Relaxed structures: P4/mcc NbTe4(100) on Fm-3m TiN(100)

1 cell of NbTe4(100) on 5 of TiN(100), with [001] along [01-3]; the film is strained by +2.2% and −2.9% in the plane and +0.3% along its normal. The learned potential PET-MAD placed the film on the substrate, for up to three pairs of terminations. DFT then relaxed up to 6 Å on each side of the interface, with the rest of the substrate held and the rest of the film rigid, and the same atoms of each slab alone.

The interface (30 N, 4 Nb, 16 Te and 30 Ti atoms), relaxed in r2SCAN+rVV10:
80
Lattice="2.9929 5.9858 0 -5.9858 2.9929 0 0 0 38.4" pbc="T T F"
N -5.984 2.993 7.123
N -2.991 2.993 7.123
N 0.001 2.993 7.123
N -2.991 5.985 7.123
N 0.001 5.985 7.123
Ti -1.496 1.494 7.306
Ti -4.489 4.487 7.306
Ti -1.496 4.487 7.306
Ti 1.497 4.487 7.306
Ti -1.496 7.48 7.306
N -1.497 1.495 9.286
Ti -2.995 2.991 9.307
Ti -0.002 2.991 9.307
N -4.49 4.488 9.286
N -1.497 4.488 9.286
N 1.496 4.488 9.286
Ti -2.995 5.984 9.307
Ti -0.002 5.984 9.307
Ti 2.991 5.984 9.307
N -1.497 7.481 9.286
Ti -1.499 1.496 11.387
N -2.993 2.992 11.416
N 0 2.992 11.416
Ti -4.492 4.489 11.387
Ti -1.499 4.489 11.387
Ti 1.494 4.489 11.387
N -2.993 5.984 11.416
N 0 5.985 11.416
N 2.992 5.984 11.416
Ti -1.499 7.482 11.387
N -1.498 1.495 13.49
Ti -2.994 2.991 13.531
Ti -0.003 2.993 13.54
N -4.491 4.489 13.489
N -1.498 4.489 13.488
N 1.494 4.489 13.489
Ti -2.993 5.984 13.54
Ti -0.002 5.986 13.531
Ti 2.991 5.985 13.539
N -1.499 7.482 13.49
Ti -1.52 1.499 15.61
N -2.994 2.994 15.642
N 0 2.987 15.649
Ti -4.482 4.477 15.605
Ti -1.498 4.488 15.607
Ti 1.485 4.501 15.605
N -2.996 5.99 15.649
N -0.003 5.983 15.642
N 2.991 5.985 15.649
Ti -1.476 7.478 15.61
Ti 0.003 2.981 17.634
Ti -2.999 5.996 17.633
Ti 2.991 5.985 17.632
N -1.486 1.49 17.725
Ti -2.978 2.999 17.708
N -4.501 4.5 17.727
N -1.498 4.489 17.692
N 1.505 4.477 17.727
Ti -0.018 5.978 17.708
N -1.51 7.488 17.725
Te -2.965 3.313 20.537
Te -0.032 5.663 20.537
Te -0.292 2.014 21.696
Te -2.707 6.96 21.696
Nb -1.498 4.487 22.679
Nb -0.003 7.481 22.705
Te -4.224 3.989 23.629
Te 1.226 4.988 23.629
Te -1.409 2.579 24.852
Te -1.59 6.396 24.851
Te -3.173 3.454 27.002
Te 0.173 5.525 27.002
Te -0.285 2.013 28.271
Te -2.71 6.968 28.267
Nb -2.994 1.502 29.131
Nb -1.499 4.497 29.128
Te -4.124 3.934 30.26
Te 1.122 5.048 30.26
Te -1.695 2.727 31.357
Te -1.298 6.26 31.361

The strained slab of P4/mcc NbTe4(100) alone (4 Nb and 16 Te atoms), relaxed in r2SCAN+rVV10:
20
Lattice="2.9929 5.9858 0 -5.9858 2.9929 0 0 0 24" pbc="T T F"
Te -2.771 3.247 6.515
Te -0.227 5.716 6.515
Te -0.339 2.031 7.689
Te -2.66 6.933 7.689
Nb -1.499 4.482 8.756
Nb -0.003 7.475 8.756
Te -4.215 3.969 9.655
Te 1.218 4.994 9.656
Te -1.382 2.553 10.912
Te -1.615 6.411 10.912
Te -3.171 3.452 13.041
Te 0.175 5.522 13.041
Te -0.283 2.01 14.31
Te -2.708 6.966 14.306
Nb -2.992 1.5 15.169
Nb -1.497 4.494 15.166
Te -4.122 3.931 16.299
Te 1.124 5.046 16.299
Te -1.693 2.724 17.396
Te -1.296 6.258 17.4
